Relaxed surfaces of LaGe (Cmcm)

Miller indices refer to the conventional cell with roughly a = 4.6 Å, b = 11.3 Å, c = 4.1 Å. A slab's termination, or an adsorbate's site, needn't be the most stable one. Unless it was free, the lattice is the bulk crystal's, which may come from another functional.

A (010) slab (4 Ge and 4 La atoms), relaxed in RPBE:
8
Lattice="4.1807 0 0 0 4.6352 0 0 0 24.5828" pbc="T T F"
La 1.045 0 7.893
Ge 3.136 2.318 8.51
Ge 1.045 2.318 10.303
La 3.136 0 10.996
La 1.045 2.318 13.586
Ge 3.136 0 14.28
Ge 1.045 0 16.073
La 3.136 2.318 16.69

A (010) slab with H added as an adsorbate (8 Ge, 1 H and 8 La atoms), relaxed in RPBE with the first 8 atoms held:
17
Lattice="4.1807 4.6352 0 -4.1807 4.6352 0 0 0 24.5828" pbc="T T F"
La -3.136 4.635 6.643
La 1.045 4.635 6.643
Ge -1.045 2.318 7.261
Ge -1.045 6.953 7.261
Ge 1.045 2.318 9.054
Ge 1.045 6.953 9.054
La -1.045 4.635 9.747
La 3.136 4.635 9.747
La 1.045 2.318 12.326
La 1.045 6.953 12.347
Ge -1.045 4.635 13.039
Ge 3.136 4.635 13.039
Ge -3.136 4.581 14.766
Ge 1.045 4.689 14.766
La -0.883 2.318 15.556
La -1.207 6.953 15.556
H 1.045 2.318 16.912

A (010) slab with H added as an adsorbate (8 Ge, 1 H and 8 La atoms), relaxed in RPBE with the first 8 atoms held:
17
Lattice="4.1807 4.6352 0 -4.1807 4.6352 0 0 0 24.5828" pbc="T T F"
La -3.136 4.635 6.643
La 1.045 4.635 6.643
Ge -1.045 2.318 7.261
Ge -1.045 6.953 7.261
Ge 1.045 2.318 9.054
Ge 1.045 6.953 9.054
La -1.045 4.635 9.747
La 3.136 4.635 9.747
La 1.045 2.318 12.337
La 1.046 6.953 12.337
Ge -1.045 4.636 13.009
Ge 3.136 4.634 13.021
Ge -2.932 4.635 14.802
Ge 0.841 4.635 14.802
La -1.045 2.053 15.562
La -1.045 7.211 15.563
H 3.136 4.631 16.767
